Relaxed crystal structures

PtAg (P63/mmc), relaxed in r2SCAN:
{"group": "P6_3/mmc", "cell": {"a": 2.786, "c": 9.544}, "sites": [["Pt", "2a", 0, 0, 0], ["Ag", "2c", "1/3", "2/3", 0.25]]}

Pt2CuAg (R-3m), relaxed in r2SCAN:
{"group": "R-3m", "cell": {"a": 2.76, "c": 26.96}, "sites": [["Cu", "3a", 0, 0, 0], ["Ag", "3b", 0, 0, 0.5], ["Pt", "6c", 0, 0, 0.256]]}

PtAu (P63/mmc), relaxed in PBEsol:
{"group": "P6_3/mmc", "cell": {"a": 2.794, "c": 9.454}, "sites": [["Au", "2a", 0, 0, 0], ["Pt", "2c", "1/3", "2/3", 0.25]]}

PtCu (P63/mmc), relaxed in r2SCAN:
{"group": "P6_3/mmc", "cell": {"a": 2.717, "c": 8.537}, "sites": [["Cu", "2a", 0, 0, 0], ["Pt", "2c", "1/3", "2/3", 0.25]]}

PdPtCu2 (P-6m2), relaxed in PBEsol:
{"group": "P-6m2", "cell": {"a": 2.688, "c": 8.49}, "sites": [["Pt", "1c", "1/3", "2/3", 0], ["Pd", "1f", "2/3", "1/3", 0.5], ["Cu", "2g", 0, 0, 0.2522]]}

Pt3Hg (P4/mmm), relaxed in PBEsol:
{"group": "P4/mmm", "cell": {"a": 2.837, "c": 7.988}, "sites": [["Hg", "1a", 0, 0, 0], ["Pt", "1b", 0, 0, 0.5], ["Pt", "2h", 0.5, 0.5, 0.2605]]}
